Relaxed point defects in GdCs3Rb4O5 (P1)

Each is one defect in a periodic cell, named by the atoms that it adds and removes. Nearby atoms may have rearranged, and its site needn't be the most stable one. Unless it was free, the lattice is the bulk crystal's, which may come from another functional.

One interstitial O atom (Cs3GdO6Rb4, net moment 7 μB), relaxed in r2SCAN with the lattice free:
14
Lattice="0.4934 6.9126 0.0467 4.4172 2.0354 5.5588 4.863 -1.5152 -5.6837" pbc="T T T"
O 5.268 4.221 -3.812
O 3.077 0.964 -2.931
Cs 5.669 -0.244 -2.795
Rb 3.909 3.569 -1.641
O 6.838 4.882 -0.514
Cs 3.435 0.445 0.172
Cs 7.155 0.761 0.532
O 1.23 6.287 0.765
O 4.281 3 1.167
Gd 6.088 4.225 1.434
O 5.523 5.963 2.62
Rb 2.803 4.9 2.762
Rb 5.093 1.583 3.451
Rb 4.674 5.818 5.565
